Relaxed structures: amorphous SiO2/HfO2 with an oxide layer of 50% Eu and 50% Ho

Each slab has the added oxide between SiO2 below and HfO2 above. Learned potentials melted, quenched and relaxed it. DFT then relaxed only its middle, for up to 12 steps.

A slab (Eu4Hf24Ho4O108Si24), relaxed in r2SCAN:
164
Lattice="10.5 0 0 0 10.5 0 0 0 29" pbc="T T F"
O 7.79 6.24 5.347
O 10.41 6.859 5.337
O 4.939 6.402 5.399
O 6.233 4.165 5.572
O 9.533 4.225 5.677
O 2.525 7.428 5.722
O 0.733 9.463 5.708
O 2.498 0.951 5.887
Si 6.339 5.727 5.902
Si 9.263 5.832 5.93
O 10.414 1.648 5.994
O 7.831 2.153 5.969
O 5.089 1.95 6.131
Si 0.988 7.881 6.058
Si 1.001 0.464 6.335
Si 6.422 2.822 6.44
Si 9.294 2.764 6.403
Si 3.802 6.824 6.514
Si 3.625 1.691 6.799
O 2.949 3.075 7.285
O 3.467 5.588 7.547
O 6.349 5.993 7.509
O 4.55 7.909 7.479
O 9.305 6.053 7.554
O 0.857 7.606 7.66
O 0.977 0.293 7.941
O 1.061 4.887 7.897
O 3.947 0.714 8.032
O 9.174 3.035 8.027
O 6.599 3.22 8.027
O 7.126 8.416 7.984
Si 2.572 4.368 8.16
Si 5.906 7.375 8.214
Si 0.24 6.236 8.29
O 9.079 9.995 8.672
O 6.504 0.295 8.777
Si 7.905 3.385 9.004
Si 7.565 9.588 9.003
Si 4.956 0.42 9.225
Si 0.088 10.326 9.223
O 2.743 3.893 9.714
O 5.417 7.17 9.745
O 7.797 4.85 9.755
O 0.476 6.538 9.88
O 0.826 9.11 9.993
O 4.441 9.59 9.979
O 4.965 1.692 10.21
O 10.421 1.013 10.293
O 7.91 2.379 10.276
O 7.42 9.165 10.535
Si 4.455 8.134 10.659
Si 1.191 7.743 10.782
O 2.915 7.649 10.908
Si 2.481 3.635 11.322
Si 7.352 5.361 11.252
O 7.867 6.854 11.575
O 1.414 2.466 11.722
O 5.838 5.241 11.735
Si 4.926 1.825 11.797
Si 7.14 8.283 11.847
Si 0.231 1.338 11.86
Si 7.981 2.683 11.855
O 3.932 3.11 12.047
O 2.071 5.003 11.974
O 5.431 8.202 12.033
O 8.168 4.277 12.258
O 0.699 7.676 12.309
O 6.439 2.352 12.431
O 9.313 2.05 12.486
O 4.547 0.536 12.583
O 0.445 0.081 12.779
O 7.694 9.043 13.12
Ho 5.401 4.29 13.545
Eu 2.171 6.386 13.582
Ho 9.906 9.058 13.962
Eu 5.43 9.771 14.107
O 3.622 4.846 14.438
Eu 9.366 4.152 14.876
O 0.852 5.207 14.851
O 6.914 4.571 15.125
O 1.58 8.039 15.232
O 9.464 7.212 15.265
O 3.563 9.967 15.335
O 8.831 10.259 15.38
O 6.414 8.239 15.543
O 6.126 0.679 15.726
O 0.691 2.729 15.656
O 0.904 10.422 15.685
O 8.586 2.372 15.831
Hf 2.382 3.835 15.815
Si 2.144 9.422 15.903
O 3.865 2.422 16.026
Hf 10.046 1.159 16.468
Ho 6.564 2.731 16.492
Hf 0.378 6.645 16.453
O 2.494 5.917 16.613
Hf 7.33 9.718 16.608
Eu 6.79 6.407 16.718
O 9.473 5.1 17.056
Hf 4.093 0.745 17.225
O 2.558 9.426 17.491
O 5.492 4.538 17.67
O 2.302 3.882 17.837
O 5.505 9.841 17.796
O 7.555 8.142 17.918
O 8.845 10.472 17.878
O 0.261 7.947 18.002
O 5.482 1.859 18.246
Hf 3.568 5.619 18.27
O 5.112 7.005 18.305
O 0.127 1.874 18.459
O 7.865 2.84 18.501
O 2.89 1.3 18.704
Hf 9.051 4.579 18.999
Hf 9.105 8.378 19.242
Hf 1.783 2.756 19.324
O 8.901 6.481 19.317
O 2.435 6.806 19.259
Hf 5.615 8.635 19.311
Hf 1.95 8.661 19.284
Hf 5.7 3.447 19.369
Ho 8.871 1.214 19.567
O 0.264 4.186 19.903
O 3.841 4.206 19.858
O 3.813 9.324 19.911
O 7.215 4.604 19.997
O 0.203 9.607 19.953
O 7.408 9.605 19.976
O 2.036 3.006 21.539
O 5.534 3.005 21.539
O 9.035 3.006 21.54
O 2.033 8.256 21.54
O 5.535 8.256 21.542
O 9.035 8.256 21.542
O 2.036 0.281 21.735
O 5.537 0.28 21.735
O 9.035 0.28 21.74
O 2.038 5.531 21.732
O 5.534 5.531 21.736
O 9.036 5.529 21.739
Hf 0.287 4.417 22.023
Hf 3.786 4.417 22.024
Hf 7.284 4.417 22.024
Hf 0.286 9.666 22.027
Hf 3.785 9.668 22.024
Hf 7.285 9.667 22.029
Hf 2.037 1.753 23.122
Hf 5.536 1.752 23.122
Hf 9.035 1.752 23.124
Hf 2.037 7.001 23.122
Hf 5.535 7.002 23.125
Hf 9.037 7.001 23.125
O 0.286 0.604 23.549
O 3.787 0.605 23.549
O 0.286 3.043 23.493
O 3.785 3.045 23.495
O 7.282 3.044 23.495
O 0.289 5.852 23.548
O 7.284 5.855 23.549
O 0.286 8.291 23.497
O 3.782 8.295 23.494
O 7.285 8.294 23.5
O 7.285 0.604 23.553
O 3.786 5.854 23.551

A slab (Eu4Hf24Ho4O108Si24), relaxed in r2SCAN:
164
Lattice="10.5 0 0 0 10.5 0 0 0 29" pbc="T T F"
O 7.074 5.351 5.205
O 8.519 3.264 5.276
O 4.987 6.878 5.365
O 9.658 9.838 5.396
O 0.181 1.954 5.544
O 5.812 2.971 5.643
O 0.359 4.674 5.556
O 2.232 6.563 5.635
O 10.15 7.222 5.567
O 7.643 7.976 5.645
O 3.707 4.437 5.679
Si 7.146 3.866 5.873
Si 6.57 6.749 5.855
Si 9.993 3.36 5.967
Si 3.713 6.039 6.027
Si 0.732 6.16 6.136
Si 9.18 8.419 6.072
Si 0.029 0.477 6.196
O 3.584 1.677 6.288
Si 4.358 3.107 6.377
O 1.559 10.446 6.404
Si 2.772 0.63 7.246
O 6.54 6.491 7.443
O 7.267 3.893 7.498
O 9.779 0.637 7.64
O 9.819 3.483 7.579
O 3.912 6.239 7.631
O 9.44 8.628 7.691
O 0.684 6.24 7.766
O 3.672 9.899 7.848
O 4.418 3.445 7.947
O 2.139 1.494 8.474
Si 8.556 4.02 8.453
Si 5.299 6.483 8.455
Si 9.726 9.904 8.716
O 8.817 5.601 8.776
Si 10.355 6.077 9.136
O 5.17 7.976 9.054
Si 4.026 9.111 9.252
O 0.665 9.956 9.439
Si 4.529 3.909 9.507
O 5.355 5.32 9.56
O 8.629 0.106 9.745
Si 1.333 0.941 9.778
O 8.354 3.055 9.756
O 0.083 1.961 9.925
O 2.715 8.38 9.877
O 0.181 7.388 10.026
O 2.997 4.053 10.053
O 0.388 4.823 10.087
Si 9.046 1.61 10.264
O 4.644 10.182 10.275
O 5.339 2.992 10.57
Si 1.601 7.722 10.836
Si 1.83 4.724 10.932
O 2.139 0.886 11.119
O 2.202 6.253 11.273
O 8.949 1.8 11.845
Si 4.884 10.189 11.89
Ho 9.554 3.887 12.043
Si 5.336 2.758 12.208
O 1.314 3.792 12.164
O 1.24 8.531 12.164
O 4.582 1.277 12.345
O 8.652 5.743 12.327
O 6.389 9.863 12.307
O 3.867 9.281 12.715
Ho 2.509 1.971 12.827
O 4.126 3.706 12.841
O 6.701 2.706 13.002
O 9.65 9.82 13.079
Eu 7.833 0.538 13.367
Si 0.219 8.71 13.42
Si 9.024 6.136 13.834
O 10.346 7.113 13.823
Eu 4.456 7.88 14.277
O 9.584 4.589 14.366
O 2.878 6.202 14.437
O 5.481 5.884 14.545
O 1.595 1.4 14.651
Hf 3.978 4.567 14.741
O 8.011 6.704 14.897
O 0.862 9.092 14.872
O 8.732 2.141 15.1
O 4.363 2.386 15.145
O 8.084 9.998 15.336
Si 9.089 3.629 15.655
Eu 10.272 0.401 15.802
Eu 1.458 7.132 15.825
O 2.289 3.963 15.978
O 5.871 8.251 16.126
O 3.242 8.434 16.06
Hf 2.659 1.933 16.212
O 7.67 4.229 16.225
Hf 6.643 6.069 16.247
Ho 6.207 2.464 16.356
O 5.07 4.428 16.498
O 10.179 3.483 16.826
Hf 7.556 9.204 17.008
O 3.863 0.611 17.301
O 6.712 0.614 17.434
O 1.246 1.167 17.373
O 0.093 6.071 17.354
Hf 4.385 9.197 17.47
O 7.957 7.154 17.601
O 9.456 9.731 17.6
Hf 1.209 4.412 17.766
O 2.737 5.845 17.835
O 5.714 6.141 18.104
Hf 4.45 4.517 18.437
O 2.794 3.207 18.484
O 5.709 2.854 18.596
O 6.084 8.96 18.663
O 3.261 8.527 18.9
Hf 9.605 6.55 19.141
Ho 2.574 1.113 19.269
Hf 6.228 1.026 19.386
O 0.556 7.972 19.41
Hf 6.659 7.184 19.533
Hf 9.731 9.689 19.547
Hf 2.386 6.939 19.552
O 0.835 5.338 19.746
O 8.428 8.158 19.781
O 7.959 5.615 19.921
O 0.865 0.157 20.03
O 4.497 0.348 19.967
O 8.013 0.306 19.956
O 4.176 5.67 20.03
O 2.665 1.548 21.603
O 6.17 1.545 21.602
O 9.668 1.548 21.606
O 2.664 6.799 21.604
O 6.169 6.796 21.6
O 9.671 6.796 21.6
O 2.668 4.27 21.799
O 6.168 4.268 21.793
O 9.669 4.268 21.801
O 2.667 9.521 21.802
O 6.169 9.517 21.796
O 9.667 9.52 21.796
Hf 0.916 0.135 22.088
Hf 4.419 0.133 22.085
Hf 7.918 0.135 22.087
Hf 0.919 5.385 22.088
Hf 4.418 5.384 22.084
Hf 7.919 5.383 22.082
Hf 2.668 2.797 23.188
Hf 6.168 2.797 23.186
Hf 9.667 2.797 23.192
Hf 2.667 8.047 23.189
Hf 6.169 8.046 23.186
Hf 9.667 8.046 23.186
O 0.918 1.502 23.563
O 4.417 1.501 23.557
O 7.918 1.502 23.562
O 0.918 3.945 23.616
O 4.419 3.943 23.611
O 7.914 3.945 23.613
O 4.42 6.75 23.558
O 0.916 6.752 23.563
O 7.919 6.752 23.555
O 0.915 9.195 23.614
O 4.419 9.192 23.612
O 7.917 9.194 23.613

A slab (Eu4Hf24Ho4O108Si24), relaxed in r2SCAN:
164
Lattice="10.5 0 0 0 10.5 0 0 0 29" pbc="T T F"
O 1.726 0.815 5.177
O 8.563 4.352 5.231
O 8.873 7.211 5.31
O 9.904 9.843 5.298
O 4.494 1.259 5.376
O 7.326 1.817 5.501
O 9.898 2.016 5.535
O 2.766 3.223 5.558
Si 0.227 0.651 5.839
O 5.592 3.574 5.782
O 6.58 5.995 5.839
Si 2.967 1.622 5.869
Si 8.563 2.838 5.916
Si 8.208 5.837 5.887
Si 5.797 2.002 6.044
O 1.761 5.754 6.063
Si 9.53 8.482 6.126
Si 2.728 4.519 6.512
Si 5.654 4.928 6.648
O 0.451 7.987 6.68
O 4.114 5.325 6.773
Si 1.43 6.865 7.214
O 8.553 8.902 7.339
O 0.432 0.506 7.455
O 2.876 1.287 7.463
O 8.455 3.114 7.53
O 8.64 5.703 7.457
O 5.712 1.647 7.615
O 2.737 7.598 7.844
O 2.188 3.916 7.927
O 6.353 4.644 8.094
Si 7.969 4.474 8.304
Si 1.719 0.686 8.438
O 0.811 6.047 8.466
Si 8.082 9.222 8.837
O 6.681 10.021 8.757
Si 6.267 1.078 9.005
O 2.105 9.794 9.021
Si 1.638 4.816 9.161
Si 2.791 8.403 9.236
O 7.67 1.787 9.408
O 1.599 1.622 9.698
O 7.908 7.878 9.748
O 9.091 10.156 9.747
O 4.294 8.617 9.796
O 8.375 4.497 9.852
O 2.926 5.36 10.015
O 0.703 3.969 10.176
O 5.395 1.393 10.38
O 1.938 7.721 10.425
Si 8.581 1.002 10.495
Si 0.78 2.452 10.763
O 9.779 1.929 10.947
Si 2.585 6.442 11.194
Si 7.493 7.605 11.31
Si 7.857 4.591 11.395
Si 4.589 8.582 11.399
O 7.051 6.017 11.514
O 6.165 8.497 11.607
O 6.786 3.393 11.68
O 7.57 0.852 11.778
Si 6.247 1.848 11.75
O 3.918 7.109 11.938
O 1.442 2.385 12.212
O 1.577 5.839 12.214
O 3.863 9.664 12.337
O 9 4.607 12.549
O 8.525 7.861 12.493
O 5.424 1.771 13.143
Ho 0.659 4.318 13.256
Eu 3.077 1.156 13.459
Eu 3.137 8.105 14.059
O 2.702 3.3 14.154
Eu 8.38 6.487 14.166
O 1.93 9.94 14.303
O 10.452 6.203 14.409
O 2.662 5.894 14.543
O 5.072 8.655 14.941
Si 3.388 4.494 14.969
Ho 6.227 2.725 15.123
O 4.959 4.399 15.109
O 0.285 3.936 15.566
O 7.733 4.394 15.67
O 4.447 1.195 15.768
O 8.845 8.16 15.764
Ho 0.446 9.6 15.84
O 0.815 1.268 15.935
O 7.217 0.884 16.025
Hf 1.02 5.978 16.007
O 1.768 7.841 16.08
Hf 5.584 10.076 16.102
Si 0.341 2.657 16.522
O 2.65 4.553 16.452
O 9.427 2.585 17.39
O 9.622 6.064 17.366
Hf 8.127 4.57 17.539
Hf 8.364 7.991 17.636
O 4.314 9.646 17.622
O 9.441 9.912 17.663
Eu 2.998 1.062 17.841
O 6.87 9.553 17.784
Hf 8.077 0.939 17.927
O 6.952 2.806 17.897
O 1.339 2.909 17.865
O 7.078 6.338 17.877
O 1.537 9.786 17.876
O 1.515 6.153 18.081
Ho 2.864 7.974 18.21
O 4.115 3.087 18.433
Hf 2.833 4.54 18.386
O 4.17 5.955 18.423
O 9.614 7.95 19.244
O 9.481 4.431 19.384
Hf 0.075 6.193 19.441
Hf 5.536 9.676 19.439
Hf 0.249 9.809 19.393
O 4.486 0.893 19.525
O 9.51 1.055 19.526
Hf 5.706 2.599 19.478
Hf 0.105 2.701 19.532
Hf 5.78 6.436 19.486
O 4.446 8.061 19.712
O 6.962 0.927 19.768
O 1.528 1.058 19.888
O 6.502 4.521 19.915
O 1.513 8.05 19.948
O 6.949 8.058 19.948
O 1.562 4.443 19.986
O 0.392 2.756 21.558
O 5.642 2.756 21.565
O 0.39 6.257 21.56
O 5.64 6.258 21.565
O 0.39 9.756 21.56
O 5.639 9.757 21.566
O 2.921 2.757 21.758
O 8.169 2.758 21.762
O 2.919 6.256 21.759
O 8.167 6.26 21.763
O 2.918 9.757 21.759
O 8.167 9.758 21.762
Hf 1.807 1.007 22.043
Hf 1.808 4.505 22.043
Hf 7.058 4.508 22.049
Hf 1.806 8.007 22.043
Hf 7.056 1.008 22.05
Hf 7.054 8.008 22.052
Hf 4.393 2.756 23.149
Hf 9.645 2.757 23.146
Hf 4.391 6.255 23.149
Hf 9.643 6.257 23.146
Hf 4.39 9.756 23.15
Hf 9.643 9.757 23.146
O 0.438 1.008 23.514
O 5.687 1.006 23.522
O 0.439 4.505 23.514
O 5.687 4.506 23.519
O 0.438 8.007 23.517
O 5.686 8.007 23.524
O 3.245 1.008 23.572
O 8.498 1.008 23.575
O 3.247 4.507 23.573
O 8.499 4.51 23.574
O 3.245 8.007 23.571
O 8.498 8.009 23.575

A slab (Eu4Hf24Ho4O108Si24), relaxed in r2SCAN:
164
Lattice="10.5 0 0 0 10.5 0 0 0 29" pbc="T T F"
O 9.453 1.031 5.411
O 2.692 1.472 5.424
O 0.976 9.902 5.403
O 3.265 4.152 5.646
O 9.105 8.671 5.61
O 3.424 9.337 5.596
O 4.354 6.725 5.669
O 8.498 3.562 5.793
Si 9.963 10.041 5.923
O 0.69 3.065 6.042
Si 2.359 10.477 6.018
O 5.934 4.643 6.081
O 8.193 6.123 6.137
Si 9.647 2.476 6.206
Si 2.338 2.895 6.174
Si 4.397 5.188 6.284
Si 4.208 8.184 6.416
Si 7.524 4.675 6.521
Si 8.807 7.499 6.743
O 5.645 8.907 6.695
O 9.979 10.101 7.545
O 10.143 7.243 7.606
O 2.252 0.192 7.651
O 2.799 2.696 7.73
O 9.347 2.107 7.769
O 3.351 7.867 7.769
O 7.769 8.031 7.85
O 7.481 0.161 7.897
O 3.961 5.355 7.853
Si 6.704 9.219 7.88
O 7.533 4.379 8.108
Si 9.003 0.622 8.326
Si 2.952 1.328 8.595
Si 3.072 6.487 8.605
O 1.5 6.109 8.738
O 4.458 0.77 8.859
Si 10.498 6.653 9.053
O 9.564 5.388 9.455
O 6.42 9.12 9.495
Si 8.09 4.659 9.603
O 2.001 1.384 9.928
O 8.567 0.662 9.99
O 3.726 6.72 10.031
O 8.336 3.291 10.415
O 7.105 5.595 10.482
O 0.103 7.481 10.465
Si 7.424 9.838 10.522
O 0.443 10.014 10.994
Si 8.897 2.011 11.206
O 10.494 2.087 11.249
O 8.535 8.904 11.198
O 4.073 9.297 11.221
Si 1.212 0.961 11.251
Si 3.968 7.677 11.329
Si 10.147 8.717 11.534
Ho 1.566 5.413 11.551
O 6.424 10.485 11.585
O 4.451 1.696 11.698
O 2.868 3.865 11.691
Si 6.192 5.609 11.843
Si 4.786 0.132 11.877
O 5.412 4.209 11.911
O 5.333 7.013 11.936
O 2.638 7.265 12.128
Si 4.177 3.197 12.331
O 8.211 1.572 12.531
O 1.969 0.909 12.652
O 10.31 8.412 13.095
O 7.121 5.703 13.164
O 0.901 5.448 13.436
O 4.874 10.379 13.474
Eu 7.193 0.1 13.915
O 4.083 3.086 13.973
Eu 1.826 7.73 14.167
O 7.318 8.257 14.208
Si 7.332 6.62 14.48
Eu 2.811 1.04 14.625
O 3.57 6.58 14.899
O 9.814 2.537 14.98
O 3.012 9.391 14.971
Ho 10.389 4.684 15.114
O 8.77 6.251 15.08
Eu 4.932 8.453 15.216
O 8.894 0.036 15.407
Ho 3.669 4.645 15.581
Ho 9.363 8.336 15.616
O 0.876 0.218 15.691
Si 10.019 1.173 15.741
O 6.223 6.444 15.663
O 1.788 3.432 15.823
O 6.094 10.335 15.815
O 0.66 6.884 15.866
O 10.268 1.556 17.372
O 5.058 4.701 17.39
O 7.838 8.25 17.384
O 10.432 4.874 17.454
O 5.224 8.422 17.493
O 10.387 8.615 17.543
O 2.386 1.435 17.645
O 5.118 1.638 17.575
O 2.474 5.115 17.607
O 7.61 1.57 17.685
O 7.618 4.892 17.695
O 2.392 8.49 17.687
Hf 6.318 10.393 17.745
Hf 1.238 3.252 17.797
Hf 6.466 6.659 17.77
Hf 1.138 6.764 17.826
Hf 1.196 10.221 17.883
Hf 6.359 3.214 18.088
Hf 3.782 1.479 19.122
Hf 9.039 1.496 19.116
Hf 9.091 4.935 19.085
Hf 3.814 4.984 19.137
Hf 3.838 8.44 19.092
Hf 9 8.493 19.086
O 4.982 6.643 19.189
O 10.176 6.719 19.218
O 4.896 10.236 19.222
O 10.207 3.184 19.284
O 10.217 10.318 19.29
O 2.439 3.266 19.489
O 4.969 3.253 19.523
O 7.669 6.77 19.52
O 7.67 10.146 19.458
O 7.703 3.227 19.625
O 2.46 6.724 19.573
O 2.426 10.234 19.567
O 3.586 1.478 21.213
O 8.836 1.477 21.214
O 3.585 4.971 21.211
O 8.835 4.973 21.216
O 3.584 8.476 21.208
O 8.833 8.475 21.213
O 1.058 1.48 21.409
O 6.307 1.472 21.402
O 1.056 4.975 21.407
O 6.307 4.969 21.407
O 1.056 8.476 21.409
O 6.306 8.471 21.405
Hf 2.175 3.228 21.697
Hf 7.425 3.222 21.695
Hf 2.17 6.725 21.692
Hf 7.421 6.721 21.696
Hf 2.172 10.227 21.695
Hf 7.423 10.223 21.695
Hf 4.84 1.471 22.796
Hf 10.088 1.477 22.8
Hf 4.837 4.969 22.797
Hf 10.088 4.974 22.8
Hf 4.834 8.47 22.794
Hf 10.085 8.474 22.799
O 0.736 3.228 23.225
O 3.544 3.226 23.172
O 5.987 3.218 23.221
O 8.794 3.225 23.172
O 0.732 6.724 23.221
O 3.54 6.726 23.164
O 5.981 6.719 23.22
O 8.79 6.728 23.171
O 0.733 10.227 23.22
O 3.542 10.223 23.168
O 5.984 10.221 23.218
O 8.791 10.225 23.171

A slab (Eu4Hf24Ho4O108Si24), relaxed in r2SCAN:
164
Lattice="10.5 0 0 0 10.5 0 0 0 29" pbc="T T F"
O 9.097 1.572 5.121
O 8.231 4.339 5.21
O 7.171 6.848 5.212
O 8.261 9.441 5.267
O 0.413 10.182 5.511
Si 9.341 0.075 5.772
Si 8.939 3.014 5.913
O 5.529 4.785 5.882
Si 7.1 5.345 5.892
Si 7.196 8.347 5.899
O 5.653 8.899 5.917
O 3.192 10.084 5.862
O 5.599 0.946 6.096
O 2.897 3.779 6.335
O 10.487 3.394 6.424
Si 4.717 10.113 6.482
Si 1.708 10.411 6.494
O 1.726 1.472 6.933
O 7.702 2.66 6.937
Si 4.393 4.19 6.94
Si 1.526 3.075 6.998
Si 6.295 1.896 7.234
O 9.164 0.213 7.39
O 7.702 8.119 7.429
O 7.541 5.536 7.451
O 5.116 2.912 7.636
O 1.435 9.415 7.751
O 4.487 10.1 8.091
O 4.138 5.215 8.173
O 6.744 0.899 8.425
Si 7.386 6.855 8.395
O 1.603 3.578 8.531
Si 8.28 0.438 8.711
O 5.848 6.997 8.894
O 9.037 1.725 9.315
Si 1.376 9.451 9.366
Si 4.931 5.743 9.481
O 8.546 6.851 9.503
O 0.656 5.975 9.632
Si 4.283 9.79 9.673
Si 0.863 4.371 9.794
O 0.244 8.424 9.813
O 8.247 9.79 9.77
O 2.866 9.028 9.866
O 1.073 0.408 10.007
O 9.811 3.989 10.076
O 5.863 4.607 10.186
Si 10.067 7.034 10.221
O 4.342 0.658 10.509
O 5.319 8.823 10.513
Si 9.127 2.623 10.61
O 3.992 6.451 10.608
Ho 7.631 8.426 11.134
O 7.626 2.899 11.187
O 1.709 4.143 11.184
Si 6.22 3.679 11.488
Si 4.783 7.557 11.534
Si 0.917 0.88 11.576
O 10.217 2.01 11.649
O 9.455 7.182 11.713
O 4.872 2.777 11.777
Si 4.011 1.364 11.923
O 6.231 6.9 11.891
O 2.386 1.503 12.02
O 0.466 10.195 12.515
Si 1.81 4.627 12.726
O 1.629 6.283 12.838
O 4.142 8.27 12.792
O 6.423 4.343 12.955
O 7.609 8.952 13.172
O 4.63 0.829 13.339
O 2.968 3.982 13.62
Eu 7.579 6.197 13.675
O 0.515 4.481 13.882
Ho 9.788 9.113 13.86
Eu 5.576 9.206 14.105
Si 0.652 6.136 14.173
O 9.778 6.921 14.33
Eu 4.917 3.112 14.374
O 6.079 7.201 14.845
O 1.362 9.443 15.266
O 1.561 6.27 15.525
O 8.781 9.799 15.527
O 7.231 5.155 15.691
O 0.629 2.14 15.935
Ho 1.954 3.908 15.863
O 3.395 2.1 16.024
O 6.407 2.637 15.964
O 4.314 4.764 16.117
Hf 1.897 0.684 16.164
O 4.09 7.872 16.253
Si 7.397 3.783 16.546
Hf 5.467 6.313 16.525
Hf 2.067 8.024 16.522
O 8.86 3.367 17.008
O 0.021 7.996 17.334
Hf 8.833 9.111 17.296
O 2.899 9.898 17.447
O 7.123 7.992 17.454
O 0.909 0.587 17.929
O 1.103 3.763 17.91
O 6.578 4.24 17.945
O 6.05 0.693 18.044
Ho 4.994 2.577 17.961
O 8.812 0.427 18.137
Hf 10.173 2.187 18.057
Eu 4.975 9.268 18.066
O 2.13 7.23 18.381
O 5.111 7.059 18.598
O 3.261 1.977 19.119
O 8.82 5.873 19.304
Hf 0.099 7.321 19.282
O 3.651 4.974 19.398
O 8.92 8.436 19.355
Hf 2.198 0.135 19.492
Hf 7.401 0.734 19.543
O 8.761 2.452 19.549
Hf 7.224 7.35 19.498
Hf 2.141 3.737 19.6
Hf 7.739 4.184 19.652
Hf 3.425 6.939 19.803
O 3.597 9.101 19.809
O 0.883 2.072 20.039
O 6.249 2.343 20.018
O 6.442 9.243 19.994
O 1.051 5.645 20.109
O 0.903 9.081 20.062
O 6.38 5.607 20.19
O 2.231 0.379 21.679
O 7.483 0.387 21.686
O 2.233 3.883 21.68
O 7.483 3.877 21.686
O 2.232 7.381 21.684
O 7.482 7.381 21.685
O 4.955 0.382 21.875
O 10.204 0.381 21.874
O 4.955 3.88 21.878
O 10.205 3.882 21.877
O 4.956 7.38 21.879
O 10.204 7.382 21.878
Hf 0.819 2.132 22.161
Hf 6.072 2.131 22.171
Hf 0.82 5.632 22.166
Hf 6.069 5.63 22.168
Hf 0.82 9.131 22.165
Hf 6.07 9.133 22.166
Hf 3.483 0.38 23.264
Hf 8.735 0.381 23.269
Hf 3.483 3.879 23.267
Hf 8.735 3.88 23.27
Hf 3.484 7.38 23.268
Hf 8.734 7.381 23.268
O 2.189 2.132 23.634
O 7.44 2.134 23.648
O 2.189 5.631 23.641
O 7.44 5.632 23.641
O 2.189 9.135 23.639
O 7.44 9.135 23.639
O 4.63 2.129 23.693
O 9.883 2.13 23.69
O 4.631 5.629 23.693
O 9.882 5.631 23.692
O 4.63 9.13 23.69
O 9.882 9.131 23.692

A slab (Eu4Hf24Ho4O108Si24), relaxed in r2SCAN:
164
Lattice="10.5 0 0 0 10.5 0 0 0 30" pbc="T T F"
O 8.393 4.509 5.505
O 8.244 7.063 5.495
O 7.973 9.884 5.579
O 0.347 5.81 5.716
O 7.394 2.097 5.847
O 5.726 4.216 5.979
O 3.001 4.612 6.008
Si 9.213 5.822 6.031
O 9.852 1.128 6.183
Si 7.237 3.66 6.283
Si 8.273 8.459 6.336
Si 8.248 0.815 6.355
O 0.649 3.451 6.426
Si 1.443 4.853 6.519
O 4.195 2.248 6.616
Si 4.308 3.884 6.703
O 9.821 8.393 6.773
Si 0.405 1.994 7.063
O 1.873 1.411 7.314
O 1.326 9.439 7.583
Si 3.43 1.327 7.703
O 9.158 5.789 7.658
O 7.431 8.527 7.751
O 3.8 10.243 7.808
O 7.784 0.582 7.909
O 7.485 3.846 7.896
O 1.698 5.361 8.05
Si 0.031 8.687 8.175
O 4.382 4.26 8.307
O 3.086 7.684 8.37
Si 2.68 9.255 8.431
O 10.147 2.132 8.458
Si 8.338 4.94 8.754
Si 7.905 9.722 8.79
Si 1.965 6.646 8.989
O 0.535 7.417 9.046
O 9.495 9.501 9.12
O 3.798 1.893 9.175
Si 4.233 3.353 9.707
O 9.323 4.152 9.821
O 7.599 5.918 9.772
Si 9.82 2.606 9.946
O 2.606 9.612 10.016
O 7.16 9.996 10.191
O 8.69 1.636 10.509
O 5.646 3.353 10.473
O 2.253 6.411 10.543
O 3.018 3.523 10.82
O 0.532 2.73 10.977
Si 7.763 0.569 11.278
Si 1.991 2.554 11.643
Ho 8.46 5.586 11.645
Si 2.59 9.871 11.627
O 2.204 0.953 11.742
Si 1.499 7.025 11.854
Si 6.151 3.055 12.02
O 10.437 6.646 11.992
O 1.385 8.714 12.043
O 6.635 1.429 12.084
O 7.478 3.896 12.365
O 8.564 10.293 12.433
O 3.815 9.598 12.603
O 7.745 7.319 12.812
O 4.948 3.248 13.019
O 2.457 6.433 12.991
O 1.856 3.074 13.203
Ho 9.579 8.506 13.154
O 5.224 6.642 13.28
Si 6.517 7.465 13.88
Si 3.744 6.5 13.957
O 6.21 9.04 14.135
Eu 7.513 0.639 14.438
O 10.376 1.599 14.472
Si 0.809 2.928 14.456
O 10.447 4.297 14.573
Hf 4.306 9.807 14.641
O 9.71 6.884 14.737
O 5.331 1.008 14.812
O 3.561 7.817 14.9
Eu 4.092 2.986 14.986
O 3.603 5.282 15.014
O 8.973 9.517 15.008
O 2.41 10.48 14.973
O 6.945 6.806 15.329
Si 10.111 5.548 15.535
O 1.758 2.637 15.762
Hf 0.891 0.501 15.917
O 8.093 1.798 16.379
O 5.7 3.955 16.364
O 8.79 5.133 16.522
Ho 9.147 8.058 16.532
O 0.736 6.102 16.563
O 4.746 9.454 16.653
Eu 3.09 6.672 16.815
O 0.381 9.284 16.802
Hf 6.572 5.579 16.873
O 3.797 2.037 17.092
Hf 8.809 3.165 17.468
O 0.207 3.487 17.629
O 5.223 6.816 17.608
O 1.292 0.814 17.976
Ho 5.588 2.309 18.102
Hf 2.167 2.713 18.062
O 2.665 4.839 18.193
O 7.562 7.901 18.207
Hf 5.71 8.877 18.16
O 7.188 4.194 18.43
O 2.286 7.965 18.513
O 6.659 0.258 18.635
Eu 0.504 5.53 18.761
O 10.11 7.725 18.751
Hf 0.811 9.409 18.817
O 8.775 2.349 19.389
O 4.008 2.91 19.43
O 4.601 9.06 19.739
O 8.986 5.593 19.834
O 1.469 3.375 19.966
Hf 8.509 7.711 20.021
O 9.622 9.929 20.07
Hf 7.752 0.571 20.224
Hf 3.196 4.465 20.239
O 4.357 6.131 20.246
Hf 7.919 3.928 20.337
Hf 3.227 7.83 20.299
O 6.503 2.405 20.512
O 1.731 6.215 20.672
O 1.621 9.276 20.678
O 7.302 9.196 20.918
O 7.489 6.666 21.59
O 9.833 7.746 21.765
O 9.274 3.65 21.93
O 4.197 4.185 22.087
O 4.215 0.806 22.247
O 6.828 0.804 22.196
O 9.535 0.908 22.224
O 6.726 4.25 22.206
O 4.265 7.655 22.211
Hf 0.123 9.715 22.161
O 1.443 4.278 22.43
Hf 0.774 6.274 22.413
Hf 5.705 2.532 22.582
Hf 5.811 6.065 22.613
Hf 0.373 2.476 22.689
O 1.515 0.619 22.754
Hf 5.612 9.745 22.925
O 1.537 8.223 22.96
Hf 8.386 7.487 23.284
O 6.41 8.013 23.414
Hf 8.297 4.178 23.608
O 9.69 5.911 23.62
Hf 2.991 4.281 23.732
O 9.125 9.386 23.723
Hf 8.165 0.865 23.761
Hf 3.091 1.001 23.893
Hf 3.231 7.627 23.869
O 4.338 2.602 24.123
O 7.059 2.617 24.091
O 4.416 5.893 24.132
O 7.26 5.852 24.11
O 9.534 2.535 24.242
O 1.962 6.036 24.174
O 1.86 2.611 24.295
O 3.792 9.582 24.318
O 6.549 10.422 24.5
